Relaxed structures from a DFT study of these cases:
- an N vacancy with added H near the interface of pseudomorphic Al0.25Ga0.75N on GaN(0001)
- an N vacancy near the interface of pseudomorphic Al0.25Ga0.75N on GaN(0001)

They can include metastable forms and reference structures, such as a clean host or a free molecule. Learned potentials proposed many of the starting structures, and made any amorphous part.

A periodic cell (Al20Ga140HN159), relaxed in r2SCAN:
320
Lattice="12.7344 0 0 0 11.0283 0 0 0 25.7721" pbc="T T T"
N 3.18 1.835 0.666
N 6.362 1.837 0.713
N 9.543 1.833 0.664
N 12.729 1.835 0.712
N 1.585 4.591 0.713
N 4.771 4.592 0.713
N 7.949 4.592 0.711
N 11.137 4.591 0.711
N 12.731 7.35 0.665
N 3.179 7.352 0.714
N 6.362 7.35 0.669
N 9.544 7.352 0.711
N 1.59 10.103 0.711
N 4.769 10.105 0.715
N 7.955 10.105 0.714
N 11.136 10.102 0.71
Ga 1.594 0.916 1.331
Ga 4.765 0.919 1.338
Ga 7.957 0.918 1.338
Ga 11.129 0.915 1.33
Ga 3.178 3.667 1.335
Ga 6.36 3.673 1.349
Ga 9.541 3.665 1.33
Ga 12.728 3.672 1.344
Ga 1.582 6.434 1.335
Ga 4.776 6.434 1.338
Ga 7.948 6.433 1.337
Ga 11.142 6.436 1.33
Ga 6.361 9.182 1.34
Ga 9.544 9.187 1.349
Ga 12.73 9.181 1.336
Ga 3.179 9.187 1.351
N 1.589 0.909 3.286
N 4.764 0.915 3.295
N 7.947 0.914 3.294
N 11.124 0.907 3.284
N 3.174 3.668 3.292
N 6.354 3.67 3.301
N 9.532 3.665 3.283
N 12.72 3.667 3.297
N 1.582 6.43 3.292
N 4.769 6.43 3.295
N 7.947 6.43 3.293
N 11.135 6.435 3.284
N 3.176 9.185 3.304
N 6.357 9.184 3.297
N 9.54 9.184 3.301
N 12.727 9.182 3.292
Ga 3.174 1.831 3.931
Ga 6.355 1.832 3.934
Ga 9.539 1.831 3.928
Ga 12.723 1.816 3.906
Ga 1.581 4.59 3.919
Ga 4.764 4.592 3.93
Ga 7.945 4.59 3.928
Ga 11.118 4.595 3.905
Ga 3.176 7.346 3.932
Ga 6.358 7.349 3.937
Ga 9.54 7.346 3.93
Ga 12.725 7.347 3.93
Ga 1.583 10.102 3.934
Ga 4.767 10.106 3.936
Ga 7.949 10.104 3.933
Ga 11.134 10.099 3.93
N 3.169 1.833 5.887
N 6.35 1.832 5.891
N 9.536 1.828 5.882
N 12.717 1.799 5.853
N 1.568 4.582 5.88
N 4.757 4.592 5.887
N 7.937 4.59 5.883
N 11.101 4.598 5.851
N 3.172 7.345 5.89
N 6.356 7.35 5.891
N 9.54 7.343 5.886
N 12.726 7.342 5.887
N 1.581 10.099 5.891
N 4.763 10.108 5.894
N 7.948 10.103 5.889
N 11.134 10.089 5.887
Ga 12.678 3.642 6.429
Ga 1.58 0.91 6.523
Ga 4.758 0.918 6.537
Ga 7.942 0.913 6.525
Ga 11.124 0.898 6.514
Ga 3.17 3.669 6.509
Ga 6.348 3.671 6.527
Ga 9.525 3.667 6.513
Ga 1.582 6.426 6.511
Ga 4.766 6.43 6.53
Ga 7.948 6.427 6.525
Ga 11.132 6.426 6.52
Ga 3.174 9.184 6.532
Ga 6.355 9.189 6.53
Ga 9.538 9.18 6.526
Ga 12.727 9.177 6.534
N 12.626 3.611 8.349
N 1.582 0.918 8.48
N 4.745 0.933 8.494
N 7.938 0.914 8.479
N 11.116 0.884 8.469
N 3.15 3.688 8.483
N 6.339 3.676 8.48
N 9.514 3.662 8.467
N 1.59 6.397 8.487
N 4.773 6.436 8.48
N 7.953 6.43 8.48
N 11.146 6.422 8.477
N 0.004 9.162 8.494
N 3.175 9.181 8.486
N 6.354 9.197 8.484
N 9.54 9.176 8.482
Ga 1.48 4.528 8.918
Ga 6.35 1.84 9.123
Ga 9.534 1.824 9.109
Ga 12.702 1.808 9.085
Ga 4.756 4.607 9.135
Ga 7.936 4.592 9.117
Ga 11.105 4.578 9.083
Ga 3.186 7.343 9.139
Ga 9.552 7.338 9.119
Ga 6.366 7.359 9.119
Ga 1.588 10.106 9.126
Ga 4.763 10.12 9.129
Ga 7.952 10.106 9.12
Ga 11.14 10.079 9.12
Ga 3.158 1.862 9.152
Ga 0.014 7.32 9.15
H 0.951 4.182 10.464
N 12.705 1.787 11.048
N 11.105 4.591 11.046
N 9.552 1.824 11.064
N 6.367 1.853 11.078
N 3.139 1.987 11.102
N 4.828 4.637 11.076
N 7.967 4.604 11.071
N 0.113 7.252 11.1
N 9.588 7.339 11.074
N 3.247 7.401 11.08
N 6.407 7.387 11.07
N 1.604 10.13 11.081
N 7.973 10.116 11.075
N 11.173 10.06 11.076
N 4.779 10.173 11.083
Ga 7.953 0.922 11.714
Ga 11.128 0.87 11.71
Ga 1.603 0.951 11.716
Ga 4.741 0.999 11.72
Ga 12.619 3.599 11.659
Ga 6.375 3.69 11.711
Ga 9.531 3.663 11.71
Ga 7.983 6.442 11.713
Ga 11.192 6.426 11.714
Ga 4.825 6.47 11.717
Ga 0.051 9.134 11.716
Ga 3.202 9.219 11.712
Ga 6.369 9.223 11.715
Ga 9.561 9.177 11.704
Ga 3.134 3.936 11.792
Ga 1.794 6.273 11.792
N 0.036 3.693 13.588
N 1.637 0.949 13.675
N 8 0.946 13.673
N 11.124 0.94 13.667
N 4.754 0.957 13.678
N 9.57 3.645 13.668
N 3.224 3.654 13.75
N 6.389 3.689 13.658
N 4.832 6.468 13.683
N 7.948 6.46 13.674
N 11.197 6.457 13.673
N 0.017 9.159 13.675
N 3.202 9.209 13.66
N 6.38 9.17 13.675
N 9.564 9.195 13.651
N 1.592 6.484 13.751
Ga 0.017 1.846 14.278
Al 9.563 1.842 14.275
Al 3.2 1.853 14.29
Ga 6.378 1.852 14.295
Ga 1.624 4.616 14.303
Ga 4.808 4.615 14.317
Ga 7.979 4.605 14.293
Ga 11.165 4.604 14.278
Al 0.023 7.363 14.289
Ga 3.216 7.377 14.317
Al 6.389 7.367 14.281
Ga 9.571 7.357 14.29
Ga 1.607 10.119 14.293
Ga 4.791 10.13 14.292
Ga 7.974 10.118 14.291
Ga 11.159 10.11 14.287
N 3.195 1.841 16.185
N 9.563 1.844 16.168
N 0.01 1.887 16.234
N 7.945 4.585 16.249
N 11.192 4.58 16.234
N 0.007 7.363 16.184
N 6.386 7.363 16.175
N 9.566 7.394 16.246
N 8.004 10.099 16.247
N 11.124 10.099 16.244
N 6.38 1.883 16.251
N 1.567 4.582 16.26
N 4.828 4.592 16.27
N 3.206 7.402 16.27
N 1.633 10.1 16.25
N 4.759 10.102 16.251
Ga 11.148 0.93 16.846
Ga 9.567 3.675 16.848
Al 9.564 9.197 16.846
Ga 1.607 0.931 16.852
Ga 4.782 0.931 16.858
Ga 7.977 0.93 16.851
Al 0.012 3.682 16.853
Ga 3.197 3.676 16.851
Al 6.384 3.684 16.856
Ga 1.599 6.447 16.85
Ga 4.801 6.45 16.866
Ga 7.968 6.445 16.853
Ga 11.162 6.441 16.851
Ga 0.011 9.191 16.855
Al 3.197 9.204 16.855
Ga 6.38 9.193 16.853
N 0.006 3.68 18.742
N 6.379 3.68 18.745
N 3.192 9.2 18.746
N 9.56 9.194 18.738
N 1.63 0.945 18.809
N 4.752 0.944 18.814
N 8.002 0.943 18.808
N 11.118 0.943 18.804
N 3.193 3.644 18.811
N 9.561 3.643 18.805
N 1.568 6.458 18.81
N 4.82 6.46 18.82
N 7.936 6.457 18.81
N 11.184 6.454 18.808
N 0.008 9.158 18.812
N 6.376 9.158 18.811
Ga 0.007 1.849 19.415
Al 3.191 1.844 19.412
Ga 6.377 1.849 19.415
Al 9.56 1.843 19.41
Ga 1.595 4.597 19.412
Ga 4.79 4.597 19.414
Ga 7.964 4.597 19.414
Ga 11.156 4.596 19.415
Al 0.008 7.356 19.41
Ga 3.192 7.365 19.414
Al 6.378 7.359 19.416
Ga 9.56 7.363 19.413
Ga 1.605 10.113 19.415
Ga 4.779 10.112 19.417
Ga 7.974 10.111 19.412
Ga 11.145 10.111 19.412
N 3.188 1.84 21.301
N 9.555 1.841 21.299
N 0.004 7.354 21.3
N 6.373 7.356 21.304
N 0.004 1.878 21.372
N 6.372 1.878 21.372
N 1.562 4.578 21.371
N 4.813 4.579 21.373
N 7.931 4.578 21.371
N 11.179 4.578 21.372
N 3.188 7.393 21.372
N 9.556 7.393 21.37
N 1.629 10.093 21.372
N 4.747 10.092 21.374
N 7.997 10.093 21.37
N 11.113 10.093 21.37
Ga 1.602 0.925 21.975
Ga 4.773 0.925 21.974
Ga 7.97 0.925 21.973
Ga 11.139 0.924 21.974
Al 0.004 3.678 21.975
Ga 3.187 3.671 21.974
Al 6.371 3.678 21.975
Ga 9.554 3.67 21.974
Ga 1.589 6.439 21.973
Ga 4.786 6.439 21.974
Ga 7.957 6.439 21.975
Ga 11.153 6.439 21.974
Ga 0.003 9.185 21.972
Al 3.187 9.192 21.976
Ga 6.372 9.186 21.976
Al 9.554 9.192 21.974
N 1.626 0.939 23.931
N 4.74 0.939 23.931
N 7.993 0.938 23.93
N 11.107 0.938 23.93
N 3.183 3.636 23.931
N 9.55 3.635 23.93
N -0.001 3.676 23.867
N 6.366 3.676 23.867
N 1.557 6.453 23.93
N 4.81 6.453 23.931
N 7.923 6.453 23.93
N 11.177 6.453 23.93
N 0 9.149 23.929
N 3.184 9.19 23.868
N 6.367 9.15 23.932
N 9.55 9.19 23.866
Ga -0.001 1.841 24.531
Al 3.183 1.838 24.54
Ga 6.366 1.842 24.532
Al 9.549 1.836 24.539
Ga 1.587 4.593 24.531
Ga 4.778 4.593 24.532
Ga 7.953 4.593 24.531
Ga 11.145 4.592 24.531
Al 0 7.352 24.539
Ga 3.183 7.356 24.533
Al 6.366 7.352 24.542
Ga 9.549 7.356 24.531
Ga 1.595 10.105 24.531
Ga 4.771 10.107 24.534
Ga 7.962 10.107 24.533
Ga 11.138 10.105 24.53

A periodic cell (Al20Ga140HN159, charge +1, net moment 1 μB), relaxed in r2SCAN:
320
Lattice="12.7344 0 0 0 11.0283 0 0 0 25.7721" pbc="T T T"
N 3.176 1.835 0.668
N 6.359 1.836 0.713
N 9.542 1.833 0.665
N 12.727 1.835 0.713
N 1.582 4.59 0.715
N 4.769 4.591 0.714
N 7.948 4.591 0.712
N 11.136 4.59 0.713
N 6.359 7.349 0.669
N 12.728 7.348 0.667
N 3.176 7.35 0.715
N 9.543 7.35 0.712
N 1.587 10.103 0.713
N 4.766 10.105 0.715
N 7.953 10.104 0.712
N 11.134 10.103 0.711
Ga 1.59 0.917 1.332
Ga 4.762 0.918 1.335
Ga 7.955 0.918 1.333
Ga 11.128 0.916 1.33
Ga 3.176 3.666 1.335
Ga 6.358 3.672 1.346
Ga 9.54 3.666 1.33
Ga 12.726 3.672 1.344
Ga 1.579 6.432 1.335
Ga 4.772 6.432 1.336
Ga 7.946 6.432 1.333
Ga 11.14 6.434 1.331
Ga 3.176 9.186 1.348
Ga 6.359 9.181 1.335
Ga 9.542 9.186 1.345
Ga 12.727 9.18 1.334
N 1.586 0.912 3.291
N 4.762 0.915 3.295
N 7.948 0.914 3.291
N 11.127 0.91 3.288
N 3.172 3.668 3.296
N 6.353 3.671 3.302
N 9.535 3.667 3.287
N 12.721 3.669 3.301
N 1.58 6.428 3.296
N 4.766 6.428 3.297
N 7.946 6.429 3.292
N 11.134 6.432 3.29
N 3.174 9.183 3.304
N 6.356 9.183 3.294
N 9.539 9.184 3.299
N 12.725 9.181 3.293
Ga 3.173 1.832 3.929
Ga 6.356 1.831 3.925
Ga 9.538 1.831 3.923
Ga 12.722 1.823 3.911
Ga 1.581 4.589 3.92
Ga 4.762 4.59 3.927
Ga 7.946 4.591 3.922
Ga 11.123 4.593 3.911
Ga 3.173 7.345 3.928
Ga 6.357 7.348 3.929
Ga 9.539 7.346 3.923
Ga 12.724 7.346 3.928
Ga 1.581 10.102 3.925
Ga 4.766 10.105 3.927
Ga 7.947 10.104 3.924
Ga 11.132 10.1 3.923
N 3.17 1.835 5.892
N 6.353 1.831 5.886
N 9.536 1.829 5.88
N 12.719 1.814 5.869
N 1.571 4.584 5.889
N 4.756 4.589 5.892
N 7.94 4.59 5.881
N 11.114 4.593 5.869
N 3.169 7.342 5.894
N 6.355 7.347 5.888
N 9.538 7.345 5.882
N 12.726 7.342 5.892
N 1.58 10.1 5.887
N 4.763 10.105 5.888
N 7.947 10.103 5.883
N 11.132 10.094 5.883
Ga 1.579 0.909 6.512
Ga 4.763 0.914 6.52
Ga 7.944 0.911 6.514
Ga 11.123 0.903 6.506
Ga 3.167 3.671 6.511
Ga 6.352 3.669 6.515
Ga 9.528 3.667 6.505
Ga 12.695 3.653 6.461
Ga 1.58 6.422 6.513
Ga 4.767 6.429 6.519
Ga 7.947 6.427 6.514
Ga 11.128 6.428 6.51
Ga 3.173 9.185 6.518
Ga 6.356 9.186 6.517
Ga 9.537 9.181 6.514
Ga 12.724 9.182 6.519
N 12.654 3.628 8.418
N 1.583 0.912 8.474
N 4.756 0.923 8.482
N 7.942 0.913 8.473
N 11.118 0.894 8.465
N 3.148 3.682 8.502
N 6.344 3.672 8.476
N 9.52 3.664 8.463
N 1.583 6.399 8.505
N 4.769 6.431 8.479
N 7.95 6.428 8.474
N 11.136 6.427 8.473
N 3.174 9.181 8.48
N 6.356 9.19 8.476
N 9.538 9.18 8.475
N 12.73 9.173 8.483
Ga 1.494 4.536 9.01
Ga 3.166 1.838 9.112
Ga 6.356 1.835 9.109
Ga 9.535 1.827 9.099
Ga 12.708 1.8 9.084
Ga 4.763 4.6 9.107
Ga 7.941 4.592 9.103
Ga 11.099 4.59 9.083
Ga 3.183 7.345 9.109
Ga 9.541 7.345 9.108
Ga 12.728 7.336 9.112
Ga 6.365 7.354 9.108
Ga 1.585 10.102 9.111
Ga 4.769 10.11 9.107
Ga 7.95 10.106 9.108
Ga 11.131 10.09 9.105
N 12.718 1.796 11.043
N 11.111 4.602 11.042
N 6.368 1.845 11.069
N 9.548 1.832 11.056
N 3.166 1.89 11.075
N 4.814 4.617 11.067
N 7.968 4.604 11.062
N 0.04 7.317 11.075
N 9.566 7.347 11.066
N 3.224 7.388 11.068
N 6.382 7.365 11.064
N 1.597 10.119 11.071
N 4.785 10.137 11.066
N 7.962 10.112 11.066
N 11.149 10.088 11.064
H 2.123 4.914 11.497
Ga 12.661 3.628 11.616
Ga 1.589 0.927 11.715
Ga 4.782 0.934 11.716
Ga 7.958 0.917 11.709
Ga 11.12 0.894 11.707
Ga 6.401 3.679 11.704
Ga 9.535 3.664 11.707
Ga 7.969 6.439 11.709
Ga 11.151 6.43 11.713
Ga 4.806 6.454 11.72
Ga 0.007 9.193 11.714
Ga 3.204 9.23 11.706
Ga 6.374 9.2 11.711
Ga 9.549 9.183 11.7
Ga 3.328 3.67 11.794
Ga 1.662 6.573 11.797
N 0.032 3.694 13.567
N 6.379 3.683 13.647
N 3.192 9.201 13.649
N 9.557 9.194 13.644
N 1.631 0.943 13.666
N 4.75 0.946 13.67
N 7.995 0.942 13.666
N 11.119 0.943 13.661
N 3.208 3.643 13.706
N 9.564 3.643 13.661
N 1.574 6.477 13.709
N 4.817 6.459 13.675
N 7.937 6.455 13.666
N 11.184 6.457 13.665
N 0.006 9.159 13.667
N 6.373 9.162 13.668
Ga 0.009 1.848 14.271
Al 3.191 1.83 14.295
Ga 6.377 1.844 14.295
Al 9.556 1.841 14.274
Ga 1.603 4.604 14.29
Ga 4.807 4.612 14.318
Ga 7.973 4.602 14.293
Ga 11.158 4.601 14.27
Ga 3.213 7.374 14.319
Al 6.382 7.362 14.28
Ga 9.557 7.358 14.291
Al 12.729 7.367 14.294
Ga 1.597 10.114 14.295
Ga 4.787 10.118 14.296
Ga 7.966 10.115 14.291
Ga 11.146 10.115 14.291
N 3.189 1.84 16.176
N 9.556 1.842 16.163
N 0.005 1.885 16.224
N 6.373 1.879 16.244
N 1.565 4.581 16.235
N 7.937 4.581 16.242
N 11.186 4.578 16.223
N 0.003 7.359 16.176
N 6.375 7.357 16.169
N 9.558 7.391 16.241
N 1.627 10.097 16.244
N 4.75 10.097 16.246
N 7.996 10.096 16.242
N 11.117 10.097 16.24
N 4.816 4.585 16.257
N 3.193 7.396 16.258
Ga 11.142 0.93 16.846
Al 0.005 3.681 16.846
Ga 9.56 3.672 16.847
Al 9.556 9.194 16.847
Ga 1.599 0.929 16.853
Ga 4.777 0.927 16.86
Ga 7.971 0.926 16.853
Ga 3.189 3.673 16.856
Al 6.378 3.679 16.855
Ga 1.59 6.442 16.856
Ga 4.793 6.445 16.866
Ga 7.96 6.441 16.855
Ga 11.152 6.437 16.852
Ga 0.003 9.19 16.858
Al 3.189 9.2 16.856
Ga 6.374 9.188 16.856
N 0.003 3.679 18.732
N 6.371 3.678 18.74
N 3.185 9.195 18.741
N 9.553 9.193 18.735
N 1.625 0.942 18.803
N 4.745 0.941 18.809
N 7.995 0.941 18.804
N 11.114 0.942 18.799
N 3.185 3.642 18.806
N 9.556 3.641 18.799
N 1.561 6.454 18.805
N 4.812 6.456 18.813
N 7.929 6.455 18.806
N 11.178 6.452 18.802
N 0.002 9.155 18.807
N 6.369 9.155 18.807
Ga 0.001 1.848 19.415
Al 3.185 1.841 19.413
Ga 6.371 1.847 19.417
Al 9.554 1.841 19.409
Ga 1.587 4.594 19.416
Ga 4.784 4.594 19.417
Ga 7.958 4.594 19.415
Ga 11.151 4.593 19.415
Al 0.001 7.354 19.412
Ga 3.185 7.362 19.418
Al 6.371 7.355 19.416
Ga 9.554 7.361 19.414
Ga 1.598 10.11 19.417
Ga 4.772 10.108 19.418
Ga 7.968 10.108 19.414
Ga 11.138 10.11 19.413
N 3.182 1.839 21.299
N 9.55 1.839 21.296
N -0.001 7.352 21.298
N 6.367 7.353 21.302
N -0.001 1.877 21.368
N 6.367 1.876 21.37
N 1.557 4.576 21.369
N 4.807 4.576 21.37
N 7.926 4.576 21.369
N 11.175 4.576 21.368
N 3.182 7.391 21.371
N 9.55 7.39 21.368
N 1.623 10.091 21.37
N 4.742 10.091 21.371
N 7.991 10.091 21.368
N 11.108 10.091 21.367
Ga 1.597 0.924 21.976
Ga 4.767 0.923 21.976
Ga 7.965 0.923 21.974
Ga 11.134 0.923 21.974
Ga 3.182 3.668 21.976
Al 6.366 3.676 21.976
Ga 9.55 3.668 21.974
Al 12.733 3.676 21.976
Ga 1.583 6.437 21.976
Ga 4.781 6.437 21.976
Ga 7.952 6.437 21.975
Ga 11.148 6.437 21.974
Al 3.182 9.191 21.977
Ga 6.366 9.183 21.977
Al 9.549 9.191 21.974
Ga 12.732 9.183 21.974
N 1.622 0.937 23.931
N 4.736 0.937 23.931
N 7.989 0.937 23.929
N 11.103 0.937 23.929
N 3.179 3.634 23.931
N 9.546 3.634 23.929
N 6.362 3.675 23.867
N 12.73 3.674 23.867
N 1.553 6.451 23.931
N 4.805 6.452 23.931
N 7.92 6.452 23.93
N 11.173 6.452 23.93
N 6.362 9.149 23.931
N 12.73 9.148 23.929
N 3.179 9.188 23.868
N 9.546 9.188 23.866
Al 3.179 1.836 24.541
Ga 6.362 1.841 24.531
Al 9.546 1.836 24.539
Ga 12.73 1.84 24.532
Ga 1.583 4.591 24.532
Ga 4.774 4.591 24.532
Ga 7.95 4.591 24.531
Ga 11.141 4.591 24.531
Ga 3.179 7.355 24.533
Al 6.362 7.35 24.541
Ga 9.546 7.355 24.53
Al 12.73 7.35 24.54
Ga 1.591 10.105 24.532
Ga 4.767 10.105 24.533
Ga 7.958 10.105 24.531
Ga 11.134 10.104 24.53

A periodic cell (Al20Ga140HN159, charge -2), relaxed in r2SCAN:
320
Lattice="12.7344 0 0 0 11.0283 0 0 0 25.7721" pbc="T T T"
N 3.181 1.834 0.657
N 6.364 1.837 0.705
N 9.545 1.835 0.658
N 12.729 1.836 0.702
N 1.586 4.592 0.702
N 4.774 4.593 0.704
N 7.952 4.594 0.704
N 11.138 4.594 0.703
N 3.179 7.353 0.704
N 6.364 7.352 0.662
N 9.545 7.354 0.706
N 12.73 7.352 0.658
N 1.59 10.103 0.703
N 4.77 10.104 0.707
N 7.956 10.106 0.71
N 11.137 10.104 0.706
Ga 1.593 0.916 1.329
Ga 4.768 0.918 1.335
Ga 7.96 0.92 1.34
Ga 11.131 0.917 1.333
Ga 3.18 3.667 1.331
Ga 6.364 3.673 1.345
Ga 9.544 3.667 1.332
Ga 12.729 3.673 1.341
Ga 1.582 6.435 1.333
Ga 4.776 6.436 1.334
Ga 7.949 6.435 1.338
Ga 11.143 6.438 1.333
Ga 6.362 9.182 1.342
Ga 12.73 9.182 1.339
Ga 3.179 9.188 1.352
Ga 9.546 9.188 1.353
N 1.589 0.909 3.273
N 4.771 0.911 3.283
N 7.954 0.915 3.29
N 11.13 0.911 3.28
N 3.179 3.667 3.277
N 6.363 3.669 3.288
N 9.538 3.667 3.278
N 12.723 3.669 3.284
N 1.583 6.433 3.28
N 4.771 6.436 3.282
N 7.95 6.432 3.288
N 11.137 6.438 3.279
N 3.177 9.186 3.298
N 6.361 9.185 3.293
N 9.544 9.188 3.299
N 12.729 9.185 3.289
Ga 3.178 1.826 3.924
Ga 6.359 1.832 3.936
Ga 9.546 1.833 3.938
Ga 12.729 1.822 3.916
Ga 1.585 4.591 3.918
Ga 4.773 4.595 3.92
Ga 7.952 4.592 3.934
Ga 11.126 4.597 3.914
Ga 3.175 7.346 3.938
Ga 6.36 7.349 3.943
Ga 9.543 7.349 3.939
Ga 12.729 7.348 3.94
Ga 1.585 10.105 3.943
Ga 4.769 10.105 3.943
Ga 7.952 10.106 3.942
Ga 11.138 10.105 3.942
N 11.113 4.604 5.848
N 3.178 1.817 5.859
N 6.357 1.83 5.883
N 9.546 1.832 5.883
N 12.729 1.81 5.851
N 1.579 4.582 5.855
N 4.779 4.599 5.855
N 7.947 4.593 5.878
N 3.171 7.342 5.884
N 6.358 7.35 5.888
N 12.73 7.345 5.884
N 9.54 7.352 5.885
N 1.585 10.102 5.89
N 4.765 10.101 5.891
N 7.95 10.106 5.889
N 11.138 10.102 5.889
Ga 1.587 0.918 6.538
Ga 4.762 0.914 6.542
Ga 7.951 0.918 6.535
Ga 11.142 0.915 6.538
Ga 3.188 3.662 6.483
Ga 6.355 3.672 6.529
Ga 9.54 3.675 6.526
Ga 12.699 3.658 6.462
Ga 1.581 6.41 6.537
Ga 4.763 6.425 6.535
Ga 7.95 6.429 6.536
Ga 11.135 6.431 6.532
Ga 3.171 9.177 6.547
Ga 6.357 9.186 6.54
Ga 9.545 9.188 6.54
Ga 12.731 9.18 6.547
N 12.633 3.637 8.367
N 3.205 3.662 8.38
N 1.59 0.931 8.485
N 4.764 0.91 8.488
N 7.952 0.916 8.482
N 11.138 0.913 8.485
N 6.358 3.668 8.473
N 9.521 3.673 8.466
N 1.574 6.389 8.482
N 4.761 6.43 8.478
N 7.947 6.434 8.484
N 11.132 6.44 8.473
N -0.001 9.18 8.491
N 3.167 9.171 8.496
N 6.357 9.187 8.487
N 9.545 9.193 8.489
Ga 6.356 1.834 9.129
Ga 9.547 1.842 9.121
Ga 12.729 1.861 9.134
Ga 1.498 4.505 9.071
Ga 4.748 4.581 9.117
Ga 7.942 4.592 9.13
Ga 11.115 4.598 9.118
Ga 6.347 7.345 9.131
Ga 9.544 7.352 9.131
Ga 1.583 10.121 9.139
Ga 4.758 10.102 9.138
Ga 7.949 10.109 9.129
Ga 11.147 10.11 9.138
Ga 3.181 1.878 9.152
Ga 0.005 7.329 9.167
Ga 3.15 7.316 9.154
H 2.068 3.935 10.474
N 6.375 1.826 11.084
N 9.55 1.849 11.072
N 3.226 1.861 11.103
N 0.032 1.963 11.082
N 4.85 4.609 11.059
N 7.946 4.604 11.079
N 11.018 4.646 11.052
N 3.123 7.299 11.096
N 6.352 7.358 11.08
N 9.529 7.386 11.082
N 12.728 7.387 11.099
N 4.763 10.09 11.089
N 7.95 10.119 11.082
N 1.585 10.151 11.091
N 11.151 10.164 11.089
Ga 0.085 3.988 11.595
Ga 4.767 0.916 11.723
Ga 7.969 0.925 11.716
Ga 1.609 0.992 11.711
Ga 11.186 0.997 11.709
Ga 6.373 3.672 11.707
Ga 9.529 3.687 11.718
Ga 4.744 6.423 11.714
Ga 7.948 6.441 11.711
Ga 11.14 6.463 11.701
Ga 0.007 9.201 11.719
Ga 3.147 9.154 11.702
Ga 6.359 9.187 11.716
Ga 9.56 9.222 11.704
Ga 3.175 3.834 11.775
Ga 1.538 6.136 11.801
N 0.011 3.698 13.647
N 4.762 0.927 13.693
N 7.999 0.944 13.683
N 1.634 0.95 13.687
N 11.121 0.96 13.678
N 9.554 3.65 13.687
N 6.383 3.679 13.665
N 4.811 6.455 13.69
N 7.93 6.458 13.681
N 11.17 6.469 13.681
N 3.185 9.195 13.659
N 6.374 9.157 13.683
N 9.555 9.206 13.658
N 12.732 9.176 13.691
N 3.235 3.62 13.79
N 1.555 6.486 13.795
Al 3.202 1.831 14.298
Ga 6.372 1.844 14.292
Ga 0.014 1.878 14.264
Al 9.56 1.851 14.275
Ga 1.612 4.6 14.283
Ga 4.795 4.601 14.316
Ga 7.968 4.602 14.29
Ga 11.165 4.604 14.271
Ga 3.18 7.357 14.298
Al 6.367 7.354 14.276
Ga 9.554 7.362 14.282
Al 12.732 7.372 14.292
Ga 1.594 10.123 14.283
Ga 4.777 10.105 14.287
Ga 7.962 10.117 14.287
Ga 11.149 10.134 14.281
N 3.191 1.824 16.203
N 9.554 1.846 16.177
N 0.005 1.881 16.25
N 6.373 7.358 16.179
N 12.721 7.368 16.199
N 6.373 1.879 16.26
N 1.567 4.578 16.274
N 4.825 4.589 16.283
N 7.934 4.584 16.257
N 11.176 4.587 16.252
N 3.197 7.398 16.274
N 9.549 7.398 16.252
N 1.625 10.095 16.256
N 4.75 10.092 16.257
N 7.992 10.099 16.253
N 11.111 10.104 16.251
Ga 1.596 0.925 16.848
Ga 7.971 0.929 16.847
Ga 11.145 0.934 16.84
Al 0.006 3.683 16.838
Ga 3.19 3.671 16.837
Ga 9.559 3.679 16.842
Ga 1.587 6.442 16.831
Ga 7.956 6.444 16.846
Ga 11.145 6.443 16.847
Ga -0.001 9.195 16.848
Al 3.186 9.196 16.848
Ga 6.371 9.187 16.846
Al 9.554 9.199 16.84
Ga 4.777 0.921 16.854
Al 6.377 3.681 16.854
Ga 4.787 6.446 16.858
N 12.733 3.68 18.742
N 3.185 9.198 18.747
N 9.552 9.195 18.739
N 1.624 0.942 18.816
N 4.749 0.939 18.819
N 7.996 0.941 18.812
N 11.111 0.944 18.809
N 3.189 3.64 18.813
N 9.553 3.642 18.81
N 6.374 3.677 18.75
N 1.559 6.459 18.809
N 4.813 6.458 18.823
N 7.927 6.457 18.813
N 11.173 6.456 18.814
N 0 9.16 18.815
N 6.37 9.155 18.812
Ga 0.001 1.85 19.405
Al 3.186 1.841 19.404
Ga 6.372 1.846 19.41
Al 9.554 1.843 19.405
Ga 1.589 4.597 19.396
Ga 4.783 4.595 19.405
Ga 7.958 4.596 19.408
Ga 11.15 4.596 19.405
Al 0.001 7.356 19.401
Ga 3.182 7.362 19.404
Al 6.37 7.356 19.411
Ga 9.552 7.363 19.407
Ga 1.597 10.112 19.409
Ga 4.772 10.108 19.41
Ga 7.967 10.11 19.406
Ga 11.138 10.113 19.405
N 3.184 1.839 21.299
N 9.551 1.84 21.298
N -0.001 7.355 21.297
N 6.369 7.355 21.302
N -0.001 1.878 21.369
N 6.369 1.877 21.372
N 1.559 4.578 21.365
N 4.809 4.578 21.37
N 7.927 4.579 21.371
N 11.175 4.578 21.369
N 3.183 7.393 21.369
N 9.55 7.394 21.37
N 1.625 10.092 21.371
N 4.743 10.091 21.372
N 7.992 10.092 21.369
N 11.108 10.093 21.369
Ga 1.598 0.925 21.967
Ga 4.769 0.924 21.968
Ga 7.966 0.924 21.969
Ga 11.136 0.925 21.967
Al 0 3.679 21.966
Ga 3.183 3.671 21.964
Al 6.367 3.678 21.969
Ga 9.551 3.671 21.968
Ga 1.585 6.438 21.964
Ga 4.781 6.439 21.967
Ga 7.953 6.439 21.97
Ga 11.149 6.439 21.966
Ga -0.001 9.184 21.966
Al 3.183 9.191 21.97
Ga 6.368 9.185 21.971
Al 9.55 9.193 21.97
N 1.625 0.939 23.925
N 4.739 0.938 23.926
N 7.992 0.938 23.926
N 11.105 0.938 23.925
N 3.182 3.636 23.923
N 9.548 3.635 23.925
N 6.365 3.676 23.862
N 12.732 3.676 23.86
N 1.554 6.454 23.923
N 4.809 6.454 23.925
N 7.922 6.454 23.926
N 11.175 6.454 23.924
N 12.731 9.15 23.923
N 3.182 9.19 23.862
N 6.366 9.15 23.928
N 9.548 9.191 23.863
Al 3.182 1.837 24.535
Ga 6.365 1.841 24.528
Al 9.548 1.837 24.536
Ga 12.732 1.842 24.525
Ga 1.586 4.593 24.525
Ga 4.777 4.593 24.526
Ga 7.953 4.593 24.527
Ga 11.144 4.593 24.526
Ga 3.181 7.356 24.527
Al 6.365 7.353 24.538
Ga 9.548 7.357 24.529
Al 12.732 7.353 24.535
Ga 1.593 10.105 24.527
Ga 4.769 10.106 24.53
Ga 7.961 10.107 24.532
Ga 11.136 10.106 24.529
